Relaxed point defects in AgGa5Se8 (P1)

Each is one defect in a periodic cell, named by the atoms that it adds and removes. Nearby atoms may have rearranged, and its site needn't be the most stable one. Unless it was free, the lattice is the bulk crystal's, which may come from another functional.

One Ga vacancy (Ag10Ga49Se80, charge -2, atomic moments summing to 0.7 μB), relaxed in r2SCAN+rVV10:
139
Lattice="-1.2124 -11.1203 0.006 -3.1312 0.3464 -11.8385 22.1216 -5.2092 -11.8311" pbc="T T T"
Ag 18.379 -10.38 -23.635
Se 16.384 -11.609 -22.544
Se 17.009 -6.042 -22.514
Ga 18.137 -7.584 -21.118
Ga 17.571 -13.02 -21.043
Se 14.004 -5.688 -20.65
Se 13.413 -11.264 -20.635
Se 15.685 -14.437 -20.055
Se 16.273 -8.851 -20.052
Ga 11.819 -9.751 -19.583
Ga 12.426 -4.168 -19.582
Se 19.354 -6.239 -19.427
Se 18.761 -11.884 -19.329
Ga 14.3 -12.783 -18.962
Ga 14.857 -7.206 -18.976
Ga 17.328 -10.316 -18.411
Se 10.224 -10.967 -18.307
Se 10.835 -5.396 -18.31
Ga 17.862 -4.669 -18.259
Se 12.381 -13.887 -17.901
Se 12.959 -8.33 -17.911
Ga 20.244 -7.799 -17.755
Ga 8.554 -9.466 -17.522
Ga 9.16 -3.901 -17.525
Se 15.472 -11.509 -17.213
Se 16.04 -5.993 -17.214
Se 17.806 -14.518 -16.698
Se 18.389 -8.964 -16.671
Se 6.78 -10.783 -16.61
Se 7.389 -5.221 -16.612
Ga 13.941 -9.856 -16.283
Ga 14.566 -4.284 -16.268
Se 9.244 -13.604 -15.907
Se 9.851 -8.047 -15.911
Ag 5.251 -9.037 -15.392
Ag 5.846 -3.479 -15.398
Se 12.11 -11.17 -15.283
Se 12.726 -5.6 -15.283
Ga 19.502 -10.572 -15.053
Ga 19.845 -4.919 -15.081
Se 14.639 -14.033 -14.819
Ga 7.635 -12.086 -14.843
Se 15.215 -8.502 -14.812
Ga 8.245 -6.526 -14.847
Se 17.637 -11.839 -14.24
Se 3.277 -10.262 -14.197
Ga 10.649 -9.561 -14.209
Se 18.163 -6.365 -14.201
Se 3.871 -4.708 -14.202
Ga 11.259 -3.993 -14.209
Se 20.057 -14.696 -13.693
Ga 13.135 -12.675 -13.581
Se 20.726 -9.087 -13.633
Se 6.68 -7.771 -13.58
Ga 13.734 -7.112 -13.585
Se 7.284 -2.219 -13.587
Se 8.785 -10.706 -13.144
Se 9.397 -5.144 -13.149
Ag 16.037 -10.227 -13.001
Ag 16.608 -4.655 -13.016
Ga 4.381 -11.848 -12.777
Ga 4.984 -6.285 -12.779
Se 11.271 -13.912 -12.486
Ga 18.553 -13.249 -12.507
Se 11.875 -8.354 -12.495
Ga 19.15 -7.701 -12.472
Se 0.233 -9.71 -12.395
Se 0.828 -4.146 -12.386
Se 3.219 -7.614 -11.881
Se 3.822 -2.051 -11.882
Ag 20.882 -16.245 -11.805
Se 14.071 -11.447 -11.795
Se 14.662 -5.889 -11.794
Ga 9.78 -12.223 -11.504
Ga 10.389 -6.663 -11.507
Se 16.892 -14.521 -11.294
Se 17.496 -8.969 -11.255
Se 5.66 -10.419 -11.154
Ga -1.33 -8.286 -11.217
Ga -0.732 -2.726 -11.208
Se 6.255 -4.857 -11.146
Ag 1.162 -11.386 -10.634
Ag 1.751 -5.847 -10.645
Se 8.549 -7.972 -10.538
Se 9.155 -2.416 -10.539
Ga 15.271 -13.043 -10.424
Ga 15.859 -7.483 -10.421
Ga 4.039 -8.893 -10.082
Ga 4.638 -3.329 -10.082
Se 11.046 -10.858 -10.042
Se -3.013 -9.495 -9.973
Se 11.657 -5.301 -10.043
Se -2.375 -3.982 -9.961
Se 13.469 -14.338 -9.501
Ga 6.467 -11.922 -9.457
Se 14.067 -8.79 -9.5
Se -0.25 -7.006 -9.473
Ga 7.076 -6.362 -9.455
Se 0.329 -1.378 -9.484
Se 2.488 -10.101 -8.775
Ga 9.535 -9.482 -8.824
Se 3.053 -4.528 -8.782
Ga 10.148 -3.923 -8.827
Se 5.214 -7.5 -8.403
Se 5.825 -1.951 -8.403
Ag 11.961 -12.598 -8.282
Ag 12.572 -7.04 -8.277
Ga 1.411 -2.927 -8.067
Ga 0.747 -8.607 -8.021
Se 7.688 -10.707 -7.738
Se 8.303 -5.149 -7.74
Se 10.551 -8.227 -7.09
Se 11.157 -2.662 -7.094
Se -1.056 -9.736 -6.971
Se -0.399 -4.227 -7.026
Ga 6.184 -9.016 -6.744
Ga 6.807 -3.458 -6.743
Se 2.084 -7.17 -6.414
Se 2.716 -1.627 -6.4
Se 4.36 -10.319 -5.785
Se 4.984 -4.778 -5.8
Ga -0.128 -11.195 -5.405
Se 7.503 -7.655 -5.331
Ga 0.481 -5.688 -5.254
Se 8.113 -2.084 -5.333
Ga 2.839 -8.711 -4.694
Ga 3.501 -3.171 -4.691
Se -1.211 -6.949 -4.298
Se -0.613 -1.374 -4.226
Ga 5.367 -11.848 -4.097
Ga 5.967 -6.31 -4.097
Se 1.036 -9.945 -3.624
Se 1.684 -4.336 -3.607
Se 4.165 -7.543 -3.021
Se 4.799 -1.984 -3.021
Ga 2.048 -11.462 -1.93
Ga 2.634 -5.906 -1.912
Se 0.867 -7.289 -1.166
Se 1.484 -1.692 -1.136

One interstitial Se atom (Ag10Ga50Se81, charge -2), relaxed in r2SCAN+rVV10:
141
Lattice="-1.2124 -11.1203 0.006 -3.1312 0.3464 -11.8385 22.1216 -5.2092 -11.8311" pbc="T T T"
Se 17.069 -6.249 -22.597
Se 16.408 -11.568 -22.516
Ga 17.398 -13.248 -21.15
Ga 18.172 -7.688 -21.094
Se 15.476 -14.765 -20.829
Se 13.934 -5.743 -20.731
Se 13.441 -11.342 -20.59
Se 16.274 -8.906 -20.054
Ga 12.327 -4.207 -19.67
Ga 11.842 -9.818 -19.547
Se 19.306 -6.235 -19.432
Se 18.639 -11.876 -19.339
Ga 14.342 -13.202 -19.189
Ga 14.75 -7.265 -19.036
Ga 17.483 -4.696 -18.754
Se 10.733 -5.399 -18.366
Se 10.189 -10.978 -18.283
Ga 17.15 -10.254 -18.224
Se 12.262 -13.944 -18.035
Se 12.796 -8.194 -17.945
Ga 20.26 -7.702 -17.68
Se 16.033 -13.769 -17.626
Ga 9.121 -3.866 -17.551
Ga 8.542 -9.448 -17.524
Se 15.949 -6.046 -17.331
Se 15.265 -11.085 -17.062
Se 18.382 -15.081 -16.671
Se 6.749 -10.751 -16.611
Se 18.419 -8.913 -16.636
Se 7.354 -5.191 -16.62
Ga 14.498 -4.259 -16.384
Ga 13.864 -9.472 -16.164
Se 9.212 -13.567 -15.932
Se 9.811 -8.016 -15.904
Ag 5.235 -9.02 -15.368
Ag 5.847 -3.457 -15.379
Se 12.119 -11.028 -15.263
Se 12.643 -5.557 -15.285
Ga 19.352 -10.538 -15.009
Ga 7.618 -12.054 -14.855
Ga 8.221 -6.486 -14.854
Se 14.469 -14.046 -14.8
Se 15.182 -8.238 -14.665
Ga 20.307 -5.031 -14.704
Se 17.596 -11.961 -14.342
Se 3.266 -10.25 -14.171
Ga 10.612 -9.513 -14.182
Se 18.361 -6.307 -14.18
Se 3.874 -4.684 -14.182
Ga 11.204 -3.945 -14.224
Se 20.725 -9.177 -13.666
Ga 13.05 -12.625 -13.564
Se 6.668 -7.743 -13.575
Se 7.278 -2.192 -13.58
Ga 13.628 -6.936 -13.496
Se 20.264 -14.595 -13.385
Ag 15.989 -10.261 -13.163
Se 9.34 -5.096 -13.151
Ag 16.503 -4.793 -13.166
Se 8.731 -10.66 -13.145
Ga 4.384 -11.833 -12.76
Ga 4.988 -6.262 -12.762
Se 11.183 -13.866 -12.482
Ga 18.517 -13.193 -12.465
Se 11.813 -8.284 -12.456
Ga 19.115 -7.836 -12.484
Se 0.897 -4.13 -12.36
Se 0.264 -9.703 -12.338
Se 3.231 -7.607 -11.863
Se 3.829 -2.044 -11.861
Se 14.012 -11.354 -11.83
Ag -3.697 -5.228 -11.823
Se 14.634 -5.831 -11.685
Ag -3.037 0.299 -11.652
Se 16.697 -14.425 -11.519
Ga 9.714 -12.185 -11.509
Ga 10.329 -6.608 -11.503
Se 17.427 -9.068 -11.317
Ga -1.306 -8.29 -11.152
Ga -0.71 -2.774 -11.171
Se 5.668 -10.41 -11.136
Se 6.251 -4.841 -11.12
Ag 1.168 -11.406 -10.597
Ag 1.787 -5.841 -10.622
Se 8.514 -7.951 -10.522
Ga 15.812 -7.553 -10.472
Se 9.112 -2.401 -10.528
Ga 15.218 -12.933 -10.439
Se 11.007 -10.841 -10.053
Ga 4.079 -8.876 -10.075
Ga 4.649 -3.314 -10.058
Se 11.622 -5.281 -10.035
Se -2.327 -4.067 -9.951
Se -2.92 -9.504 -9.866
Se 13.423 -14.278 -9.551
Se 14.063 -8.872 -9.488
Se 0.338 -1.405 -9.453
Ga 6.459 -11.912 -9.43
Se -0.226 -6.954 -9.424
Ga 7.073 -6.343 -9.428
Se 2.525 -10.1 -8.768
Ga 9.527 -9.461 -8.82
Ga 10.134 -3.892 -8.823
Se 3.078 -4.531 -8.749
Se 5.209 -7.485 -8.376
Se 5.812 -1.932 -8.374
Ag 11.941 -12.564 -8.283
Ag 12.548 -7.095 -8.347
Ga 0.884 -8.521 -8.061
Ga 1.432 -2.945 -8.051
Se 7.685 -10.697 -7.723
Se 8.299 -5.133 -7.72
Se 9.902 -13.734 -7.093
Se 10.528 -8.208 -7.088
Se -0.91 -9.788 -7.01
Se -0.411 -4.201 -6.988
Ga 6.204 -9.004 -6.735
Ga 6.818 -3.443 -6.732
Se 2.137 -7.169 -6.369
Se 2.755 -1.629 -6.394
Se 4.382 -10.32 -5.769
Ga -2.442 -8.189 -5.838
Se 5 -4.765 -5.773
Ga -0.041 -11.243 -5.277
Se 7.526 -7.642 -5.33
Ga 0.556 -5.642 -5.293
Se 8.124 -2.069 -5.323
Ga 3.521 -3.173 -4.657
Ga 2.905 -8.729 -4.641
Se -1.141 -6.937 -4.185
Ga 5.388 -11.85 -4.074
Ga 6.009 -6.297 -4.084
Se -0.375 -1.562 -4.107
Se 1.085 -9.935 -3.564
Se 1.729 -4.402 -3.566
Se 4.237 -7.562 -2.99
Se 4.814 -1.979 -2.994
Ga 2.079 -11.481 -1.843
Ga 2.73 -5.938 -1.848
Se 0.955 -7.318 -1.147
Se 1.529 -1.761 -1.131

One interstitial Se atom (Ag10Ga50Se81, charge -1, atomic moments summing to 0.7 μB), relaxed in r2SCAN+rVV10:
141
Lattice="-1.2124 -11.1203 0.006 -3.1312 0.3464 -11.8385 22.1216 -5.2092 -11.8311" pbc="T T T"
Se 17.039 -6.183 -22.562
Se 16.399 -11.557 -22.514
Ga 17.431 -13.209 -21.161
Ga 18.171 -7.666 -21.115
Se 15.433 -14.706 -20.746
Se 13.925 -5.742 -20.705
Se 13.414 -11.32 -20.61
Se 16.29 -8.897 -20.057
Ga 11.795 -9.801 -19.56
Ga 12.304 -4.227 -19.648
Se 19.327 -6.235 -19.442
Se 18.676 -11.858 -19.343
Ga 14.205 -13.115 -19.153
Ga 14.743 -7.286 -19.038
Ga 17.474 -4.809 -18.727
Se 10.182 -10.985 -18.285
Se 10.724 -5.418 -18.347
Ga 17.183 -10.244 -18.236
Se 12.231 -13.961 -17.979
Se 12.808 -8.225 -17.941
Se 16.065 -13.769 -17.808
Ga 20.269 -7.722 -17.684
Ga 8.53 -9.454 -17.517
Ga 9.108 -3.874 -17.542
Se 15.938 -6.078 -17.3
Se 15.279 -11.116 -17.106
Se 18.271 -14.958 -16.598
Se 6.743 -10.758 -16.608
Se 18.42 -8.911 -16.625
Se 7.346 -5.201 -16.618
Ga 14.476 -4.302 -16.346
Ga 13.869 -9.513 -16.159
Se 9.204 -13.575 -15.929
Se 9.813 -8.025 -15.903
Ag 5.233 -9.019 -15.367
Ag 5.844 -3.458 -15.379
Se 12.122 -11.044 -15.273
Se 12.639 -5.583 -15.277
Ga 19.367 -10.527 -14.986
Se 14.538 -14.061 -14.857
Ga 8.214 -6.495 -14.852
Ga 7.607 -12.061 -14.849
Se 15.188 -8.265 -14.674
Ga 20.285 -5.023 -14.712
Se 17.602 -11.949 -14.321
Se 3.261 -10.246 -14.169
Ga 10.606 -9.52 -14.181
Se 18.342 -6.297 -14.184
Se 3.872 -4.685 -14.181
Ga 11.198 -3.951 -14.224
Ga 13.085 -12.639 -13.61
Se 20.721 -9.142 -13.642
Se 6.668 -7.752 -13.57
Se 7.272 -2.198 -13.572
Ga 13.63 -6.968 -13.49
Se 20.277 -14.6 -13.409
Se 9.346 -5.107 -13.151
Se 8.743 -10.68 -13.141
Ag 16.01 -10.244 -13.138
Ag 16.524 -4.749 -13.147
Ga 4.377 -11.832 -12.759
Ga 4.986 -6.266 -12.764
Se 11.229 -13.879 -12.511
Ga 18.55 -13.197 -12.473
Se 11.817 -8.299 -12.456
Ga 19.107 -7.795 -12.47
Se 0.891 -4.128 -12.359
Se 0.259 -9.703 -12.337
Se 3.227 -7.608 -11.86
Se 3.823 -2.045 -11.859
Se 14.058 -11.41 -11.846
Ag -3.699 -5.222 -11.831
Se 14.647 -5.826 -11.705
Ag -3.048 0.305 -11.658
Se 16.779 -14.481 -11.458
Ga 9.747 -12.199 -11.513
Ga 10.33 -6.614 -11.496
Se 17.437 -9.042 -11.297
Ga -1.303 -8.284 -11.159
Ga -0.706 -2.763 -11.177
Se 5.664 -10.41 -11.138
Se 6.252 -4.847 -11.123
Ag 1.168 -11.405 -10.597
Ag 1.786 -5.84 -10.622
Se 8.518 -7.958 -10.524
Ga 15.803 -7.541 -10.463
Se 9.133 -2.404 -10.541
Ga 15.229 -12.986 -10.438
Se 11.026 -10.844 -10.057
Ga 4.074 -8.879 -10.073
Ga 4.655 -3.316 -10.064
Se 11.629 -5.276 -10.044
Se -2.341 -4.047 -9.959
Se -2.932 -9.501 -9.869
Se 13.428 -14.295 -9.536
Se 14.044 -8.86 -9.509
Se 0.329 -1.396 -9.451
Ga 6.468 -11.914 -9.441
Se -0.238 -6.947 -9.428
Ga 7.073 -6.347 -9.429
Se 2.512 -10.099 -8.76
Ga 9.53 -9.469 -8.825
Se 3.079 -4.531 -8.751
Ga 10.132 -3.896 -8.826
Se 5.21 -7.489 -8.378
Se 5.821 -1.933 -8.383
Ag 11.93 -12.573 -8.287
Ag 12.533 -7.085 -8.348
Ga 0.881 -8.509 -8.067
Ga 1.439 -2.94 -8.066
Se 7.691 -10.703 -7.729
Se 8.303 -5.137 -7.722
Se 9.906 -13.742 -7.093
Se 10.53 -8.216 -7.09
Se -0.921 -9.79 -7.007
Se -0.409 -4.198 -6.99
Ga 6.208 -9.007 -6.738
Ga 6.821 -3.442 -6.735
Se 2.133 -7.165 -6.374
Se 2.754 -1.631 -6.399
Se 4.382 -10.321 -5.772
Ga -2.423 -8.186 -5.836
Se 5 -4.765 -5.776
Ga -0.015 -11.234 -5.283
Se 7.527 -7.644 -5.33
Ga 0.566 -5.637 -5.292
Se 8.125 -2.071 -5.323
Ga 3.53 -3.171 -4.658
Ga 2.916 -8.724 -4.646
Se -1.141 -6.922 -4.178
Ga 5.393 -11.846 -4.076
Ga 6.013 -6.296 -4.086
Se -0.404 -1.514 -4.125
Se 1.092 -9.928 -3.566
Se 1.722 -4.385 -3.568
Se 4.233 -7.554 -2.989
Se 4.816 -1.976 -2.994
Ga 2.726 -5.93 -1.855
Ga 2.082 -11.481 -1.848
Se 0.948 -7.311 -1.148
Se 1.52 -1.751 -1.131

One interstitial Ag atom (Ag11Ga50Se80, charge +1), relaxed in r2SCAN+rVV10:
141
Lattice="-1.2124 -11.1203 0.006 -3.1312 0.3464 -11.8385 22.1216 -5.2092 -11.8311" pbc="T T T"
Se 16.384 -11.578 -22.541
Se 16.984 -6.037 -22.527
Ga 18.1 -7.601 -21.164
Ga 17.464 -13.142 -21.15
Se 13.408 -11.266 -20.647
Se 14.003 -5.698 -20.646
Se 15.642 -14.434 -20.057
Se 16.261 -8.875 -20.064
Ga 11.809 -9.75 -19.592
Ga 12.396 -4.194 -19.583
Se 19.35 -6.252 -19.451
Se 18.735 -11.808 -19.444
Ga 14.218 -12.774 -18.956
Ga 14.833 -7.211 -18.971
Se 10.252 -10.989 -18.309
Ga 17.2 -10.286 -18.337
Se 10.832 -5.427 -18.299
Ga 17.81 -4.731 -18.348
Se 12.348 -13.907 -17.893
Se 12.962 -8.341 -17.903
Ga 19.597 -13.358 -17.76
Ga 20.203 -7.8 -17.76
Ga 8.579 -9.493 -17.531
Ga 9.16 -3.922 -17.525
Se 15.444 -11.548 -17.192
Se 16.054 -5.99 -17.2
Se 17.744 -14.527 -16.664
Se 18.349 -8.965 -16.659
Se 6.81 -10.829 -16.637
Se 7.388 -5.245 -16.607
Ga 13.915 -9.845 -16.246
Ga 14.526 -4.289 -16.249
Se 9.256 -13.63 -15.91
Se 9.863 -8.065 -15.915
Ag 5.475 -8.923 -15.48
Ag 5.865 -3.488 -15.405
Se 12.106 -11.186 -15.28
Se 12.716 -5.63 -15.286
Ga 19.316 -10.519 -14.947
Ga 19.925 -4.951 -14.948
Se 14.617 -14.048 -14.817
Ga 7.665 -12.105 -14.846
Se 15.222 -8.487 -14.821
Ga 8.282 -6.529 -14.848
Se 3.552 -10.429 -14.405
Se 17.552 -11.905 -14.235
Ga 10.649 -9.565 -14.201
Se 18.164 -6.341 -14.234
Se 3.853 -4.696 -14.206
Ga 11.263 -4.007 -14.205
Se 20.074 -14.627 -13.668
Se 20.678 -9.081 -13.669
Ga 13.12 -12.675 -13.568
Ga 13.726 -7.116 -13.57
Se 7.338 -2.285 -13.587
Se 6.718 -7.768 -13.539
Ag 1.942 -8.719 -13.395
Se 8.787 -10.717 -13.142
Se 9.41 -5.16 -13.14
Ag 15.987 -10.216 -13.01
Ag 16.595 -4.654 -13.01
Ga 4.444 -11.946 -12.755
Ga 5.077 -6.22 -12.817
Se 11.282 -13.931 -12.482
Se 11.891 -8.381 -12.484
Ga 19.1 -7.694 -12.452
Ga 18.492 -13.249 -12.449
Se 0.8 -4.09 -12.436
Se 0.007 -9.927 -12.217
Ag 20.86 -16.287 -11.853
Ag 21.503 -10.75 -11.873
Se 3.826 -2.1 -11.928
Se 14.066 -11.453 -11.786
Se 14.669 -5.89 -11.79
Se 3.309 -7.385 -11.665
Ga 9.797 -12.23 -11.505
Ga 10.41 -6.68 -11.507
Se 16.876 -14.551 -11.264
Se 17.476 -8.988 -11.27
Se 5.653 -10.429 -11.173
Ga -1.443 -8.257 -11.218
Ga -0.784 -2.711 -11.234
Se 6.302 -4.829 -11.137
Ag 1.631 -5.671 -10.593
Ag 1.246 -11.548 -10.544
Se 8.569 -7.998 -10.536
Se 9.168 -2.423 -10.544
Ga 15.244 -13.055 -10.415
Ga 15.848 -7.49 -10.419
Ga 4.659 -3.335 -10.091
Se 11.069 -10.877 -10.041
Se -3.057 -9.531 -9.987
Ga 4.089 -8.924 -10.05
Se 11.674 -5.313 -10.048
Se -2.414 -3.988 -10.007
Se 13.456 -14.358 -9.501
Ga 6.499 -11.929 -9.466
Se 14.062 -8.796 -9.507
Se -0.332 -6.952 -9.521
Ga 7.107 -6.383 -9.472
Se 0.286 -1.393 -9.493
Se 2.443 -10.082 -8.775
Ga 9.574 -9.496 -8.82
Se 3.061 -4.51 -8.755
Ga 10.174 -3.931 -8.834
Se 5.233 -7.515 -8.392
Se 5.812 -1.924 -8.433
Ag 11.96 -12.613 -8.267
Ag 12.568 -7.047 -8.277
Ga 0.766 -8.506 -8.138
Ga 1.391 -2.938 -8.106
Se 8.315 -5.166 -7.758
Se 7.71 -10.728 -7.738
Se -1.068 -9.792 -7.056
Se 10.564 -8.243 -7.078
Se -0.458 -4.227 -7.057
Se 11.156 -2.677 -7.086
Ga 6.231 -9.031 -6.767
Ga 6.814 -3.47 -6.83
Se 2.036 -7.175 -6.474
Se 2.67 -1.605 -6.431
Se 4.372 -10.33 -5.815
Se 4.977 -4.758 -5.846
Se 7.534 -7.65 -5.361
Se 8.106 -2.14 -5.379
Ga -0.123 -11.224 -5.338
Ga 0.481 -5.664 -5.347
Ga 2.833 -8.753 -4.778
Ga 3.482 -3.179 -4.728
Ga 5.348 -11.922 -4.177
Se -1.238 -6.941 -4.222
Ga 6.044 -6.25 -4.17
Se -0.639 -1.373 -4.224
Se 1.596 -4.315 -3.663
Se 1.015 -9.91 -3.636
Se 4.06 -7.363 -3.211
Se 4.768 -1.986 -3.042
Ga 1.937 -11.542 -1.982
Ga 2.556 -5.826 -1.91
Se 0.86 -7.319 -1.239
Se 1.385 -1.773 -1.209

One interstitial Ga atom (Ag10Ga51Se80, charge +3), relaxed in r2SCAN+rVV10:
141
Lattice="-1.2124 -11.1203 0.006 -3.1312 0.3464 -11.8385 22.1216 -5.2092 -11.8311" pbc="T T T"
Se 16.405 -11.577 -22.511
Se 16.999 -6.025 -22.5
Ga 17.469 -13.135 -21.102
Ga 18.094 -7.586 -21.118
Se 13.397 -11.251 -20.638
Se 13.995 -5.688 -20.636
Se 15.647 -14.429 -20.043
Se 16.259 -8.867 -20.047
Ga 11.798 -9.735 -19.58
Ga 12.393 -4.176 -19.576
Se 18.741 -11.794 -19.409
Se 19.353 -6.235 -19.416
Ga 14.822 -7.196 -18.956
Ga 14.21 -12.756 -18.95
Se 10.23 -10.971 -18.293
Ga 17.181 -10.275 -18.311
Se 10.821 -5.403 -18.285
Ga 17.791 -4.721 -18.317
Se 12.345 -13.893 -17.884
Se 12.954 -8.331 -17.891
Ga 19.564 -13.339 -17.709
Ga 20.177 -7.784 -17.719
Ga 8.569 -9.459 -17.537
Ga 9.15 -3.897 -17.53
Se 15.436 -11.542 -17.174
Se 16.045 -5.984 -17.177
Se 17.732 -14.524 -16.625
Se 6.786 -10.798 -16.628
Se 18.34 -8.96 -16.628
Se 7.373 -5.23 -16.604
Ga 13.912 -9.829 -16.232
Ga 14.521 -4.271 -16.235
Se 9.237 -13.603 -15.911
Se 9.858 -8.045 -15.915
Ag 5.453 -8.905 -15.486
Ag 5.862 -3.487 -15.407
Se 12.099 -11.175 -15.277
Se 12.706 -5.612 -15.278
Ga 19.306 -10.493 -14.9
Ga 8.305 -6.502 -14.853
Ga 19.913 -4.936 -14.904
Se 14.62 -14.036 -14.805
Ga 7.686 -12.057 -14.846
Se 15.226 -8.476 -14.808
Se 3.437 -10.316 -14.362
Se 17.548 -11.887 -14.208
Ga 10.664 -9.542 -14.202
Se 18.16 -6.333 -14.205
Se 3.825 -4.663 -14.203
Ga 11.265 -3.98 -14.208
Se 20.077 -14.607 -13.646
Ga 13.127 -12.656 -13.563
Se 20.696 -9.06 -13.644
Se 6.711 -7.768 -13.551
Ga 13.735 -7.095 -13.566
Se 7.278 -2.198 -13.615
Ga 1.935 -8.758 -13.309
Se 8.788 -10.686 -13.136
Se 9.397 -5.131 -13.137
Ag 15.982 -10.192 -12.985
Ag 16.594 -4.632 -12.989
Ga 5.102 -6.19 -12.906
Ga 4.446 -11.9 -12.664
Se 11.279 -13.915 -12.48
Se 11.89 -8.357 -12.479
Ga 18.482 -13.229 -12.422
Ga 19.1 -7.678 -12.424
Se 0.821 -4.052 -12.413
Se 0.099 -9.838 -12.228
Se 3.815 -2.069 -11.921
Ag 20.839 -16.237 -11.807
Se 14.06 -11.44 -11.775
Ag 21.494 -10.727 -11.844
Se 14.669 -5.877 -11.779
Se 3.237 -7.455 -11.742
Ga 9.81 -12.212 -11.514
Ga 10.422 -6.653 -11.516
Se 16.879 -14.538 -11.24
Se 17.486 -8.981 -11.246
Se 6.238 -4.85 -11.153
Ga -0.777 -2.68 -11.189
Se 5.664 -10.389 -11.144
Ga -1.459 -8.129 -11.114
Ag 1.647 -5.659 -10.603
Se 9.164 -2.413 -10.562
Ag 1.242 -11.539 -10.526
Se 8.571 -7.98 -10.548
Ga 15.233 -13.045 -10.404
Ga 15.845 -7.483 -10.411
Ga 4.654 -3.317 -10.078
Se 11.082 -10.869 -10.041
Se -3.006 -9.513 -9.964
Ga 4.069 -8.966 -10.001
Se 11.688 -5.299 -10.048
Se -2.398 -3.964 -9.987
Se 13.441 -14.348 -9.493
Ga 6.531 -11.937 -9.451
Se 14.054 -8.788 -9.502
Ga 7.127 -6.371 -9.488
Se 0.303 -1.361 -9.461
Se -0.283 -6.889 -9.438
Ga 9.606 -9.469 -8.838
Se 3.059 -4.502 -8.755
Ga 10.196 -3.911 -8.849
Se 2.41 -10.08 -8.74
Se 5.2 -7.473 -8.429
Se 5.817 -1.912 -8.427
Ag 11.958 -12.602 -8.254
Ag 12.584 -7.029 -8.273
Ga 1.387 -2.929 -8.071
Ga 0.761 -8.486 -8.044
Se 8.312 -5.141 -7.768
Se 7.719 -10.701 -7.746
Se 10.553 -8.209 -7.084
Se 11.126 -2.653 -7.082
Se -1.069 -9.771 -7.011
Se -0.454 -4.208 -7.021
Ga 6.232 -9.009 -6.825
Ga 6.833 -3.453 -6.82
Se 2.071 -7.151 -6.398
Se 2.679 -1.601 -6.396
Se 4.361 -10.305 -5.851
Se 4.984 -4.763 -5.826
Se 7.554 -7.648 -5.405
Se 8.121 -2.095 -5.355
Ga -0.154 -11.239 -5.312
Ga 0.453 -5.653 -5.303
Ga 2.826 -8.786 -4.757
Ga 3.479 -3.188 -4.714
Ga 5.293 -11.903 -4.238
Se -1.243 -6.933 -4.179
Ga 6.115 -6.239 -4.19
Se -0.641 -1.377 -4.181
Se 1.014 -9.904 -3.604
Se 1.636 -4.346 -3.615
Se 4.146 -7.462 -3.101
Se 4.798 -1.992 -3.029
Ga 1.981 -11.537 -2.033
Ga 2.539 -5.798 -1.81
Se 0.865 -7.319 -1.2
Se 1.442 -1.684 -1.149
